Relaxed point defects in ScYTl2Te4 (R-3m)

Each is one defect in a periodic cell, named by the atoms that it adds and removes. Nearby atoms may have rearranged, and its site needn't be the most stable one. Unless it was free, the lattice is the bulk crystal's, which may come from another functional.

Te in place of one Sc atom (Sc6Te29Tl14Y7, charge -5), relaxed in r2SCAN+rVV10:
56
Lattice="-10.8014 3.7417 0 -2.1603 11.2251 0 -2.1603 -1.2472 -16.1306" pbc="T T T"
Sc -8.675 2.556 -16.078
Sc -4.355 2.562 -16.033
Sc -10.735 6.23 -16.024
Sc -6.436 6.175 -16.017
Sc -12.975 9.882 -15.994
Sc -8.667 10.134 -16.029
Te -12.956 5.031 -14.547
Te -6.55 8.712 -14.517
Te -12.954 12.439 -14.548
Te -6.466 1.343 -14.361
Te -8.633 4.935 -14.354
Te -10.776 8.747 -14.408
Te -4.343 4.987 -14.303
Tl -10.921 3.671 -12.355
Tl -6.395 11.155 -12.361
Tl -12.92 7.382 -12.292
Tl -8.582 7.534 -12.279
Tl -4.344 7.621 -12.335
Tl -10.889 11.284 -12.31
Tl -6.48 3.755 -12.083
Te -4.311 2.43 -9.896
Te -8.641 2.497 -9.874
Te -10.813 6.221 -9.863
Te -6.49 6.276 -9.88
Te -12.924 9.965 -9.905
Te -8.631 9.979 -9.838
Te -4.319 9.957 -9.837
Y -4.303 4.971 -8.172
Y -2.154 1.209 -8.078
Y -6.481 1.254 -8.062
Y -8.664 5.009 -8.095
Y -10.797 8.716 -8.071
Y -12.916 12.451 -8.101
Y -6.478 8.734 -8.046
Te -2.191 3.682 -6.372
Te -6.49 3.819 -6.399
Te -4.235 7.437 -6.424
Te -10.794 3.715 -6.315
Te -8.625 7.48 -6.274
Te -10.784 11.21 -6.265
Te -6.475 11.237 -6.258
Tl -4.671 2.599 -3.905
Tl -2.124 5.92 -3.913
Tl -6.163 6.667 -3.78
Tl -8.615 9.947 -3.784
Tl -8.68 2.631 -3.738
Tl -10.841 6.101 -3.732
Tl -4.244 9.809 -3.686
Te -10.89 3.653 -1.892
Te -8.099 5.358 -1.724
Te -2.732 1.682 -1.639
Te -2.138 8.001 -1.589
Te -4.369 4.992 -1.533
Te -10.697 8.637 -1.505
Te -8.769 12.438 -1.499
Te -6.441 8.883 -1.404

Te in place of one Sc atom (Sc6Te29Tl14Y7, charge -2, atomic moments summing to 0.6 μB), relaxed in r2SCAN+rVV10:
56
Lattice="-10.8014 3.7417 0 -2.1603 11.2251 0 -2.1603 -1.2472 -16.1306" pbc="T T T"
Sc -8.657 9.991 -16.081
Sc -8.61 2.474 -16.014
Sc -4.312 2.51 -16.03
Sc -6.623 6.217 -15.967
Sc -10.866 6.34 -15.995
Sc -12.98 9.982 -16.04
Te -12.957 5.053 -14.5
Te -6.578 8.702 -14.503
Te -12.922 12.437 -14.51
Te -6.456 1.259 -14.42
Te -8.701 4.953 -14.369
Te -4.36 5.005 -14.421
Te -10.818 8.795 -14.445
Tl -10.917 3.684 -12.255
Tl -12.977 7.438 -12.263
Tl -4.324 7.563 -12.302
Tl -6.435 11.165 -12.269
Tl -8.62 7.522 -12.232
Tl -10.855 11.295 -12.243
Tl -6.47 3.763 -12.138
Te -8.625 2.509 -9.856
Te -4.319 2.469 -9.855
Te -6.477 6.262 -9.856
Te -12.94 9.979 -9.863
Te -10.827 6.219 -9.847
Te -8.634 9.97 -9.817
Te -4.335 9.953 -9.824
Y -6.474 1.245 -8.055
Y -2.167 1.217 -8.071
Y -8.649 5.015 -8.091
Y -4.293 4.996 -8.11
Y -10.8 8.708 -8.066
Y -12.921 12.471 -8.099
Y -6.485 8.733 -8.036
Te -10.783 3.735 -6.294
Te -2.167 3.688 -6.305
Te -6.48 3.797 -6.337
Te -4.245 7.504 -6.324
Te -10.797 11.205 -6.26
Te -8.632 7.476 -6.233
Te -6.479 11.23 -6.236
Tl -8.608 2.522 -3.986
Tl -2.175 6.056 -4.022
Tl -6.265 6.35 -4.008
Tl -4.472 2.553 -3.912
Tl -10.804 6.139 -3.876
Tl -8.651 9.977 -3.868
Tl -4.239 10.047 -3.84
Te -2.492 1.454 -1.657
Te -8.21 5.359 -1.655
Te -2.342 8.22 -1.641
Te -10.803 8.724 -1.553
Te -6.498 8.781 -1.552
Te -8.739 12.471 -1.551
Te -10.457 3.576 -1.527
Te -4.33 4.942 -1.497

Te in place of one Tl atom (Sc7Te29Tl13Y7, charge +1), loosely relaxed in r2SCAN+rVV10:
56
Lattice="-10.8014 3.7417 0 -2.1603 11.2251 0 -2.1603 -1.2472 -16.1306" pbc="T T T"
Sc -4.402 2.624 -16.103
Sc -14.921 13.513 -16.056
Sc -6.239 6.216 -16.029
Te -8.641 5.103 -14.701
Te -13.069 4.904 -14.618
Te -6.471 1.26 -14.545
Te -10.785 8.692 -14.544
Te -6.404 8.713 -14.493
Te -4.214 4.945 -14.43
Te -12.826 12.429 -14.449
Tl -10.762 3.785 -12.202
Tl -6.528 3.764 -12.17
Tl -8.594 7.474 -12.192
Tl -12.886 7.402 -12.132
Tl -4.303 7.497 -12.126
Tl -10.737 11.161 -12.14
Tl -6.521 11.209 -12.15
Te -8.651 2.49 -9.899
Te -4.333 2.515 -9.911
Te -10.755 6.243 -9.874
Te -6.477 6.216 -9.873
Te -12.935 9.946 -9.895
Te -8.625 9.955 -9.863
Te -4.295 9.993 -9.936
Y -6.473 1.254 -8.119
Y -2.134 1.262 -8.13
Y -8.652 4.964 -8.057
Y -4.303 5.015 -8.076
Y -10.786 8.727 -8.078
Y -6.444 8.715 -8.112
Y -12.969 12.47 -8.106
Te -6.451 11.237 -6.407
Te -10.843 3.714 -6.308
Te -6.463 3.738 -6.284
Te -2.145 3.738 -6.3
Te -8.618 7.491 -6.292
Te -4.305 7.527 -6.303
Te -10.785 11.234 -6.312
Tl -10.781 6.176 -4.074
Tl -6.439 6.269 -4.056
Tl -8.701 10.035 -4.057
Tl -4.347 2.522 -4.039
Tl -2.207 6.289 -4.047
Tl -10.883 13.746 -4.017
Te -5.393 10.56 -3.261
Te -10.849 8.71 -1.662
Te -8.613 4.969 -1.62
Te -4.282 4.994 -1.636
Te -2.098 8.684 -1.612
Te -8.639 12.481 -1.603
Te -1.94 1.125 -1.486
Te -6.325 8.57 -1.414
Sc -6.44 3.761 -0.025
Sc -8.863 7.425 -0.007
Sc -10.737 11.202 -0.013
Sc -6.5 11.224 -0.032

Y in place of one Te atom (Sc7Te27Tl14Y8, charge +1, atomic moments summing to 1.4 μB), loosely relaxed in r2SCAN+rVV10:
56
Lattice="-10.8014 3.7417 0 -2.1603 11.2251 0 -2.1603 -1.2472 -16.1306" pbc="T T T"
Sc -4.292 2.434 -16.069
Sc -8.608 2.454 -16.12
Sc -10.784 6.216 -16.124
Sc -13.04 9.924 -16.124
Te -6.508 1.138 -14.485
Te -12.913 4.896 -14.499
Te -8.617 4.954 -14.487
Te -4.342 4.956 -14.466
Te -10.852 8.694 -14.511
Y -6.473 10.191 -14.492
Te -12.94 12.43 -14.523
Tl -8.346 7.606 -12.471
Tl -4.61 7.614 -12.478
Tl -10.753 3.727 -12.101
Tl -6.497 3.738 -12.15
Tl -12.941 7.513 -12.111
Tl -10.886 11.171 -12.116
Tl -6.499 11.251 -11.568
Te -6.475 6.217 -9.867
Te -8.608 2.459 -9.829
Te -4.338 2.494 -9.814
Te -10.792 6.227 -9.846
Te -8.685 9.935 -9.803
Te -4.298 9.929 -9.824
Te -12.986 9.954 -9.821
Y -2.14 1.234 -8.056
Y -8.634 4.977 -8.073
Y -6.494 8.681 -8.052
Y -12.908 12.443 -8.051
Y -4.329 5.013 -8.025
Y -10.844 8.68 -8.017
Y -8.647 12.441 -7.996
Te -10.811 3.732 -6.297
Te -4.278 7.507 -6.284
Te -6.467 11.177 -6.278
Te -6.475 3.732 -6.222
Te -2.189 3.715 -6.234
Te -8.647 7.434 -6.237
Te -10.791 11.19 -6.219
Tl -4.309 2.385 -3.967
Tl -6.349 6.307 -4.016
Tl -4.314 9.968 -3.952
Tl -10.913 13.748 -4.039
Tl -10.853 6.186 -3.928
Tl -2.139 6.22 -3.927
Tl -8.608 9.886 -3.938
Te -8.427 5.105 -1.735
Te -8.861 12.535 -1.734
Te -4.28 4.862 -1.613
Te -10.815 8.67 -1.588
Te -6.413 8.699 -1.516
Te -2.242 8.68 -1.531
Te -2.165 1.077 -1.405
Sc -10.391 3.757 -0.245
Sc -6.894 11.226 -0.232
Sc -4.317 7.254 -0.034

Y in place of one Te atom (Sc7Te27Tl14Y8, charge +3, atomic moments summing to 1.2 μB), loosely relaxed in r2SCAN+rVV10:
56
Lattice="-10.8014 3.7417 0 -2.1603 11.2251 0 -2.1603 -1.2472 -16.1306" pbc="T T T"
Sc -10.801 6.334 -16.124
Te -6.518 1.243 -14.523
Te -12.967 5.049 -14.523
Te -8.656 5.001 -14.529
Te -4.424 4.983 -14.522
Y -5.096 7.9 -14.473
Te -10.825 8.805 -14.494
Te -13.035 12.558 -14.53
Tl -12.986 7.481 -12.153
Tl -6.512 11.14 -12.184
Tl -6.545 3.704 -12.144
Tl -10.812 3.795 -12.115
Tl -8.608 7.553 -12.134
Tl -10.806 11.288 -12.14
Tl -4.272 7.442 -11.529
Te -4.35 2.456 -9.912
Te -10.781 6.287 -9.88
Te -8.676 9.992 -9.866
Te -8.66 2.522 -9.844
Te -6.531 6.199 -9.838
Te -12.973 9.976 -9.846
Te -4.335 10.019 -9.843
Y -6.504 1.256 -8.06
Y -2.183 1.305 -8.067
Y -4.359 4.961 -8.05
Y -6.514 8.731 -8.072
Y -12.946 12.509 -8.055
Y -8.682 4.978 -8.019
Y -10.782 8.736 -8.019
Te -4.309 7.5 -6.352
Te -10.858 3.775 -6.277
Te -2.188 3.78 -6.26
Te -10.806 11.241 -6.271
Te -6.488 11.204 -6.317
Te -6.502 3.745 -6.224
Te -8.652 7.485 -6.249
Tl -4.316 2.362 -4.056
Tl -6.378 6.342 -4.071
Tl -10.881 6.256 -3.978
Tl -2.164 6.317 -3.995
Tl -8.651 9.959 -3.975
Tl -4.361 9.966 -4.011
Tl -10.916 13.749 -4.034
Te -4.32 4.761 -1.762
Te -8.491 5.158 -1.765
Te -8.802 12.524 -1.669
Te -10.852 8.755 -1.616
Te -2.237 1.179 -1.528
Te -6.483 8.85 -1.528
Te -2.315 8.827 -1.388
Sc -10.599 4.103 -0.255
Sc -4.519 7.14 -0.296
Sc -6.752 11.383 -0.111
Sc -2.177 3.691 -0.029
Sc -6.514 3.777 -0.031
Sc -10.82 11.173 -0.03

Y in place of one Te atom (Sc7Te27Tl14Y8, charge +5), loosely relaxed in r2SCAN+rVV10:
56
Lattice="-10.8014 3.7417 0 -2.1603 11.2251 0 -2.1603 -1.2472 -16.1306" pbc="T T T"
Sc -10.785 6.355 -16.129
Te -4.462 4.943 -14.551
Te -8.59 5.033 -14.561
Te -6.534 1.236 -14.534
Te -12.942 5.008 -14.535
Te -10.836 8.806 -14.496
Te -13.045 12.608 -14.526
Y -4.935 7.776 -14.418
Tl -6.574 3.698 -12.102
Tl -10.793 3.819 -12.063
Tl -12.99 7.487 -12.107
Tl -10.809 11.284 -12.087
Tl -8.665 7.546 -12.003
Tl -6.533 11.235 -12.023
Tl -4.304 7.465 -11.453
Te -4.358 2.48 -9.902
Te -10.794 6.298 -9.87
Te -8.692 10.004 -9.85
Te -8.665 2.531 -9.838
Te -6.54 6.197 -9.831
Te -12.981 9.978 -9.847
Te -4.333 10.035 -9.848
Y -2.2 1.312 -8.057
Y -6.521 8.733 -8.072
Y -12.949 12.516 -8.053
Y -6.511 1.271 -8.05
Y -8.687 4.985 -8.006
Y -4.364 4.976 -8.033
Y -10.796 8.745 -8
Te -4.312 7.514 -6.354
Te -10.87 3.786 -6.287
Te -6.498 11.198 -6.324
Te -10.808 11.252 -6.263
Te -6.506 3.75 -6.205
Te -2.2 3.787 -6.248
Te -8.66 7.492 -6.245
Tl -4.315 2.324 -4.118
Tl -8.773 2.539 -4.108
Tl -2.15 6.319 -4.07
Tl -6.381 6.362 -4.147
Tl -4.373 9.971 -4.081
Tl -10.885 6.257 -4.029
Tl -8.653 9.956 -4
Te -4.307 4.684 -1.824
Te -8.427 5.202 -1.809
Te -8.861 12.555 -1.702
Te -10.863 8.732 -1.618
Te -2.213 1.105 -1.476
Te -6.446 8.856 -1.493
Te -2.391 8.864 -1.274
Sc -4.561 7.009 -0.425
Sc -10.476 4.197 -0.334
Sc -6.456 3.775 -0.05
Sc -10.774 11.117 -0.061
Sc -6.829 11.421 -0.135
Sc -2.158 3.599 -0.038

Y in place of one Te atom (Sc7Te27Tl14Y8, charge -1), loosely relaxed in r2SCAN+rVV10:
56
Lattice="-10.8014 3.7417 0 -2.1603 11.2251 0 -2.1603 -1.2472 -16.1306" pbc="T T T"
Te -6.411 1.286 -14.609
Te -8.581 4.982 -14.591
Te -4.265 5.019 -14.602
Te -12.844 5.06 -14.564
Te -10.746 8.795 -14.58
Te -6.403 8.783 -14.566
Te -12.876 12.526 -14.576
Tl -9.1 7.108 -12.348
Tl -6.432 3.721 -12.245
Tl -12.972 7.629 -12.2
Tl -10.676 11.359 -12.236
Tl -3.856 0.526 -12.056
Tl -3.651 7.581 -12.024
Y -6.479 8.732 -11.51
Tl -4.291 9.98 -9.997
Te -8.582 2.566 -9.899
Te -6.469 6.22 -9.851
Te -4.27 2.62 -9.811
Te -10.757 6.234 -9.833
Te -12.8 9.987 -9.786
Te -8.634 10.003 -9.842
Y -12.948 12.585 -8.158
Y -2.105 1.174 -8.147
Y -6.461 1.327 -8.082
Y -8.611 5.004 -8.057
Y -4.197 5.062 -8.033
Y -10.71 8.712 -8.004
Y -6.35 8.802 -7.975
Te -2.094 3.733 -6.288
Te -10.743 3.78 -6.253
Te -6.389 3.809 -6.294
Te -4.213 7.526 -6.26
Te -10.743 11.293 -6.306
Te -6.443 11.304 -6.281
Te -8.552 7.486 -6.249
Tl -4.253 2.528 -3.976
Tl -8.564 2.551 -4.01
Tl -10.732 6.261 -3.981
Tl -6.384 6.285 -3.961
Tl -2.076 6.273 -3.993
Tl -8.573 10.013 -4.004
Tl -4.271 10.036 -4
Te -8.57 5.029 -1.66
Te -4.252 5.02 -1.664
Te -10.724 8.774 -1.676
Te -2.118 8.792 -1.655
Te -8.584 12.486 -1.679
Te -2.088 1.271 -1.646
Te -6.402 8.779 -1.633
Sc -6.407 3.74 -0.064
Sc -8.571 7.53 -0.06
Sc -10.78 11.284 -0.056
Sc -6.429 11.295 -0.067
Sc -10.692 3.813 -0.024
Sc -2.061 3.78 -0.049
Sc -4.26 7.486 -0.049

Y in place of one Te atom (Sc7Te27Tl14Y8, charge -3), loosely relaxed in r2SCAN+rVV10:
56
Lattice="-10.8014 3.7417 0 -2.1603 11.2251 0 -2.1603 -1.2472 -16.1306" pbc="T T T"
Te -6.41 1.281 -14.601
Te -12.854 5.018 -14.59
Te -8.573 4.955 -14.584
Te -4.238 5.02 -14.574
Te -6.373 8.807 -14.6
Te -10.722 8.888 -14.601
Te -12.886 12.532 -14.561
Tl -9.167 7.064 -12.388
Tl -6.388 3.715 -12.252
Tl -12.823 7.412 -12.269
Tl -10.676 11.379 -12.214
Tl -3.78 0.531 -11.956
Tl -3.729 7.521 -12.009
Y -6.56 8.783 -11.597
Tl -4.269 9.981 -10.019
Te -8.571 2.581 -9.869
Te -6.49 6.252 -9.852
Te -4.294 2.65 -9.783
Te -10.746 6.256 -9.772
Te -12.829 9.973 -9.81
Te -8.664 10.014 -9.816
Y -2.12 1.153 -8.176
Y -12.965 12.581 -8.165
Y -6.46 1.324 -8.057
Y -6.355 8.808 -8.055
Y -8.605 5.027 -8.04
Y -4.212 5.083 -8.028
Y -10.725 8.72 -7.982
Te -2.121 3.734 -6.29
Te -10.751 3.788 -6.262
Te -6.397 3.819 -6.277
Te -4.235 7.535 -6.257
Te -10.759 11.295 -6.281
Te -6.445 11.298 -6.273
Te -8.546 7.509 -6.228
Tl -4.246 2.521 -3.978
Tl -8.573 2.566 -4
Tl -2.09 6.248 -3.982
Tl -10.717 6.287 -3.993
Tl -6.375 6.283 -3.953
Tl -8.571 10.014 -3.989
Tl -4.271 10.034 -3.997
Te -2.074 1.286 -1.669
Te -8.555 5.046 -1.687
Te -4.242 5.021 -1.669
Te -10.715 8.775 -1.654
Te -2.11 8.773 -1.678
Te -8.592 12.503 -1.714
Te -6.402 8.761 -1.634
Sc -6.41 3.745 -0.06
Sc -10.67 3.804 -0.057
Sc -10.762 11.301 -0.062
Sc -6.418 11.299 -0.098
Sc -2.078 3.78 -0.041
Sc -8.574 7.528 -0.002
Sc -4.262 7.478 -0.015

Y in place of one Te atom (Sc7Te27Tl14Y8, charge +2, atomic moments summing to 0.9 μB), loosely relaxed in r2SCAN+rVV10:
56
Lattice="-10.8014 3.7417 0 -2.1603 11.2251 0 -2.1603 -1.2472 -16.1306" pbc="T T T"
Sc -10.803 6.331 -16.114
Sc -13.011 9.962 -16.12
Te -6.517 1.25 -14.504
Te -8.663 4.992 -14.525
Te -4.432 5.022 -14.512
Te -12.976 5.053 -14.519
Y -5.243 8 -14.481
Te -10.834 8.792 -14.476
Te -13.057 12.553 -14.516
Tl -6.517 10.972 -12.375
Tl -8.469 7.625 -12.328
Tl -6.513 3.694 -12.134
Tl -10.815 3.815 -12.111
Tl -12.982 7.46 -12.127
Tl -10.803 11.28 -12.134
Tl -4.277 7.448 -11.584
Te -4.345 2.472 -9.88
Te -10.792 6.277 -9.854
Te -8.672 9.989 -9.88
Te -8.663 2.522 -9.842
Te -6.538 6.204 -9.843
Te -12.97 9.974 -9.838
Te -4.343 10.026 -9.849
Y -6.495 1.252 -8.071
Y -2.178 1.31 -8.063
Y -4.364 4.961 -8.055
Y -6.514 8.734 -8.088
Y -12.959 12.511 -8.06
Y -8.685 4.984 -8.022
Y -10.78 8.732 -8.033
Te -10.85 3.771 -6.264
Te -4.316 7.509 -6.345
Te -10.808 11.241 -6.273
Te -6.491 11.199 -6.314
Te -6.505 3.742 -6.223
Te -2.188 3.787 -6.248
Te -8.649 7.488 -6.247
Tl -6.376 6.335 -4.067
Tl -4.317 2.356 -4.044
Tl -10.875 6.263 -3.963
Tl -2.172 6.315 -3.974
Tl -8.649 9.962 -3.968
Tl -4.36 9.975 -3.994
Tl -10.902 13.742 -4.012
Te -4.326 4.745 -1.752
Te -8.474 5.158 -1.76
Te -10.85 8.77 -1.598
Te -8.78 12.503 -1.639
Te -2.233 1.189 -1.512
Te -6.48 8.837 -1.521
Te -2.315 8.823 -1.411
Sc -10.584 4.093 -0.255
Sc -4.504 7.124 -0.285
Sc -6.721 11.358 -0.065
Sc -2.181 3.721 -0.012
Sc -6.536 3.756 -0.01

Y in place of one Te atom (Sc7Te27Tl14Y8, charge +4, atomic moments summing to 0.7 μB), loosely relaxed in r2SCAN+rVV10:
56
Lattice="-10.8014 3.7417 0 -2.1603 11.2251 0 -2.1603 -1.2472 -16.1306" pbc="T T T"
Te -12.942 4.998 -14.553
Te -13.068 12.582 -14.553
Te -6.535 1.234 -14.538
Te -4.396 4.924 -14.536
Te -8.639 5.011 -14.542
Y -5.052 7.759 -14.458
Te -10.83 8.807 -14.502
Tl -6.571 3.711 -12.139
Tl -10.804 3.802 -12.103
Tl -12.979 7.476 -12.148
Tl -10.822 11.292 -12.12
Tl -8.677 7.525 -12.034
Tl -6.528 11.244 -12.035
Tl -4.298 7.454 -11.492
Te -4.355 2.482 -9.903
Te -10.79 6.288 -9.863
Te -8.691 10.001 -9.853
Te -8.662 2.53 -9.841
Te -6.542 6.198 -9.831
Te -12.98 9.974 -9.848
Te -4.336 10.027 -9.843
Y -2.198 1.306 -8.055
Y -6.52 8.731 -8.069
Y -12.948 12.513 -8.055
Y -6.51 1.269 -8.05
Y -8.682 4.982 -8.003
Y -4.368 4.979 -8.035
Y -10.791 8.741 -8.001
Te -4.31 7.513 -6.351
Te -10.866 3.781 -6.282
Te -2.199 3.79 -6.253
Te -10.81 11.249 -6.267
Te -6.499 11.201 -6.318
Te -6.498 3.748 -6.208
Te -8.657 7.488 -6.24
Tl -4.303 2.347 -4.074
Tl -8.768 2.536 -4.072
Tl -6.358 6.359 -4.102
Tl -10.895 6.257 -4.002
Tl -2.158 6.324 -4.021
Tl -8.656 9.957 -3.984
Tl -4.369 9.966 -4.04
Te -4.301 4.734 -1.785
Te -8.442 5.199 -1.817
Te -8.84 12.552 -1.705
Te -10.859 8.735 -1.621
Te -2.209 1.107 -1.471
Te -6.469 8.86 -1.517
Te -2.323 8.864 -1.339
Sc -10.477 4.141 -0.329
Sc -4.516 7.113 -0.326
Sc -6.474 3.789 -0.051
Sc -10.787 11.137 -0.064
Sc -6.821 11.407 -0.144
Sc -2.171 3.635 -0.043
Sc -8.623 7.595 -0.001

Sc in place of one Te atom (Sc8Te27Tl14Y7, charge +1, atomic moments summing to 1.5 μB), relaxed in r2SCAN+rVV10:
56
Lattice="-10.8014 3.7417 0 -2.1603 11.2251 0 -2.1603 -1.2472 -16.1306" pbc="T T T"
Sc -4.272 2.438 -16.054
Sc -8.643 2.496 -16.083
Sc -13.037 9.967 -16.058
Sc -10.778 6.313 -16.025
Sc -6.448 8.748 -15.41
Te -12.964 12.494 -14.47
Te -6.499 1.251 -14.439
Te -4.325 4.946 -14.435
Te -12.926 5 -14.444
Te -8.63 4.963 -14.444
Te -10.863 8.778 -14.411
Tl -8.403 7.624 -12.349
Tl -4.527 7.59 -12.3
Tl -6.495 10.978 -12.271
Tl -6.48 3.718 -12.088
Tl -10.787 3.753 -12.062
Tl -10.83 11.261 -12.068
Tl -12.974 7.48 -12.046
Te -8.619 2.509 -9.794
Te -4.344 2.455 -9.843
Te -6.496 6.218 -9.845
Te -10.772 6.264 -9.841
Te -12.992 9.985 -9.844
Te -8.663 9.978 -9.829
Te -4.323 9.968 -9.849
Y -2.159 1.264 -8.085
Y -4.328 4.976 -8.065
Y -6.489 8.708 -8.082
Y -12.944 12.474 -8.066
Y -8.645 5.003 -8.027
Y -10.818 8.737 -8.04
Y -8.632 12.461 -8.019
Te -10.838 3.755 -6.283
Te -4.291 7.5 -6.306
Te -6.46 11.177 -6.29
Te -2.181 3.749 -6.238
Te -6.472 3.753 -6.187
Te -8.648 7.481 -6.227
Te -10.784 11.226 -6.217
Tl -4.296 2.327 -4.01
Tl -8.768 2.56 -4.015
Tl -2.153 6.276 -3.953
Tl -6.344 6.36 -4.017
Tl -10.86 6.222 -3.939
Tl -8.573 9.929 -3.921
Tl -4.317 9.966 -3.95
Te -4.268 4.726 -1.696
Te -8.427 5.184 -1.709
Te -8.874 12.551 -1.695
Te -10.798 8.735 -1.557
Te -2.307 8.798 -1.359
Te -2.168 1.084 -1.341
Te -6.341 8.82 -1.313
Sc -10.395 3.988 -0.113
Sc -4.311 7.02 -0.071
Sc -6.891 11.435 -0.05

Sc in place of one Te atom (Sc8Te27Tl14Y7, charge +3, atomic moments summing to 1.1 μB), loosely relaxed in r2SCAN+rVV10:
56
Lattice="-10.8014 3.7417 0 -2.1603 11.2251 0 -2.1603 -1.2472 -16.1306" pbc="T T T"
Sc -10.799 6.312 -16.112
Sc -4.786 7.732 -14.565
Te -6.509 1.235 -14.517
Te -8.679 4.98 -14.492
Te -4.383 4.955 -14.482
Te -12.972 5.063 -14.494
Te -10.799 8.789 -14.49
Te -12.983 12.533 -14.499
Tl -8.548 7.561 -12.163
Tl -6.486 11.105 -12.225
Tl -6.545 3.696 -12.109
Tl -10.83 3.794 -12.078
Tl -12.973 7.497 -12.107
Tl -10.797 11.271 -12.101
Tl -4.392 7.523 -11.597
Te -4.349 2.465 -9.9
Te -10.788 6.286 -9.873
Te -13.026 10.012 -9.871
Te -8.671 9.995 -9.851
Te -8.672 2.524 -9.829
Te -6.538 6.21 -9.823
Te -4.352 10.022 -9.818
Y -6.501 1.262 -8.051
Y -2.188 1.32 -8.054
Y -8.695 4.987 -8.01
Y -4.366 4.965 -8.044
Y -6.528 8.739 -8.039
Y -10.805 8.753 -8.043
Y -12.968 12.507 -8.038
Te -10.865 3.778 -6.266
Te -2.19 3.798 -6.254
Te -4.328 7.497 -6.317
Te -10.815 11.244 -6.267
Te -6.486 11.223 -6.282
Te -6.518 3.752 -6.218
Te -8.682 7.495 -6.247
Tl -4.323 2.416 -4.043
Tl -10.88 6.25 -3.974
Tl -6.425 6.333 -4.036
Tl -2.171 6.325 -3.983
Tl -8.658 9.964 -3.98
Tl -4.363 9.962 -3.999
Tl -10.925 13.751 -4.022
Te -4.323 4.827 -1.711
Te -8.536 5.116 -1.713
Te -8.783 12.53 -1.663
Te -10.848 8.737 -1.61
Te -2.227 1.184 -1.525
Te -6.48 8.826 -1.516
Te -2.305 8.815 -1.333
Sc -10.64 4.078 -0.161
Sc -4.519 7.187 -0.184
Sc -6.731 11.374 -0.107
Sc -2.182 3.683 -0.018
Sc -6.499 3.786 -0.014
Sc -10.758 11.136 -0.032

Sc in place of one Te atom (Sc8Te27Tl14Y7, charge +5), relaxed in r2SCAN+rVV10:
56
Lattice="-10.8014 3.7417 0 -2.1603 11.2251 0 -2.1603 -1.2472 -16.1306" pbc="T T T"
Sc -8.667 2.552 -16.115
Sc -10.695 6.396 -16.095
Sc -4.288 2.464 -15.965
Te -13.487 12.631 -14.676
Te -6.499 1.15 -14.452
Te -8.66 4.965 -14.492
Te -4.456 4.979 -14.484
Te -10.89 8.864 -14.46
Sc -5.154 10.427 -14.313
Te -12.811 5.415 -14.211
Tl -6.58 3.713 -12.136
Tl -8.641 7.502 -12.078
Tl -10.932 11.329 -12.094
Tl -10.683 3.74 -11.986
Tl -13.022 7.69 -11.976
Tl -4.416 7.347 -11.936
Tl -6.607 11.219 -11.749
Te -4.384 2.44 -9.934
Te -10.785 6.272 -9.908
Te -4.328 9.919 -9.895
Te -8.714 10 -9.875
Te -8.631 2.503 -9.769
Te -6.539 6.179 -9.824
Te -13.028 10.031 -9.79
Y -2.195 1.199 -8.161
Y -6.51 8.686 -8.068
Y -8.677 4.99 -8.008
Y -4.367 4.99 -8.036
Y -10.844 8.715 -8.027
Y -12.949 12.504 -8.021
Y -8.674 12.465 -8.001
Te -2.213 3.637 -6.375
Te -10.876 3.778 -6.297
Te -4.292 7.499 -6.286
Te -6.496 11.167 -6.339
Te -6.479 3.728 -6.158
Te -8.685 7.48 -6.22
Te -10.818 11.209 -6.198
Tl -8.741 2.519 -4.225
Tl -4.3 2.317 -4.092
Tl -2.15 5.967 -4.125
Tl -4.379 9.99 -4.068
Tl -10.887 6.22 -4.044
Tl -6.331 6.358 -4.036
Tl -8.628 9.933 -3.947
Te -8.366 5.29 -1.751
Te -2.335 8.209 -1.824
Te -4.297 4.661 -1.641
Te -10.833 8.575 -1.556
Te -8.966 12.57 -1.612
Te -6.365 8.866 -1.418
Sc -12.207 14.438 -1.156
Te -1.822 0.785 -0.827
Sc -4.401 7.047 -0.164
Sc -6.907 11.366 -0.069
Sc -10.979 11.006 -0.048

Sc in place of one Te atom (Sc8Te27Tl14Y7, charge -1), loosely relaxed in r2SCAN+rVV10:
56
Lattice="-10.8014 3.7417 0 -2.1603 11.2251 0 -2.1603 -1.2472 -16.1306" pbc="T T T"
Sc -12.873 2.551 -16.111
Te -6.415 1.291 -14.595
Te -8.595 4.983 -14.569
Te -4.26 5.015 -14.592
Te -10.749 8.781 -14.564
Te -12.879 12.521 -14.559
Te -12.852 5.053 -14.548
Te -6.411 8.772 -14.429
Tl -8.986 7.188 -12.337
Tl -6.438 3.737 -12.235
Tl -12.953 7.599 -12.195
Tl -10.698 11.358 -12.224
Tl -3.895 0.452 -12.081
Tl -3.742 7.578 -12.071
Sc -6.433 8.761 -11.423
Tl -4.324 9.96 -10.001
Te -8.592 2.567 -9.911
Te -10.754 6.23 -9.878
Te -6.459 6.273 -9.908
Te -8.588 9.99 -9.904
Te -4.261 2.608 -9.834
Te -12.824 10.001 -9.816
Y -2.09 1.183 -8.158
Y -12.95 12.59 -8.159
Y -6.453 1.32 -8.113
Y -8.595 5.026 -8.095
Y -4.207 5.065 -8.059
Y -10.705 8.717 -8.064
Y -6.352 8.804 -7.994
Te -2.088 3.75 -6.317
Te -10.724 3.794 -6.272
Te -6.395 3.807 -6.316
Te -8.565 7.497 -6.274
Te -4.217 7.524 -6.269
Te -10.737 11.277 -6.336
Te -6.437 11.316 -6.299
Tl -8.563 2.54 -4.012
Tl -4.243 2.537 -3.981
Tl -10.736 6.256 -3.982
Tl -6.398 6.285 -3.959
Tl -2.076 6.273 -3.998
Tl -8.567 10.021 -4.009
Tl -4.266 10.037 -4.002
Te -4.257 5.03 -1.652
Te -10.723 8.77 -1.671
Te -8.569 12.48 -1.657
Te -2.094 1.249 -1.617
Te -8.587 5.016 -1.645
Te -6.395 8.778 -1.611
Te -2.13 8.793 -1.628
Sc -6.409 3.744 -0.053
Sc -2.065 3.775 -0.043
Sc -8.571 7.521 -0.048
Sc -4.267 7.492 -0.007
Sc -10.775 11.28 -0.049
Sc -6.422 11.281 -0.019
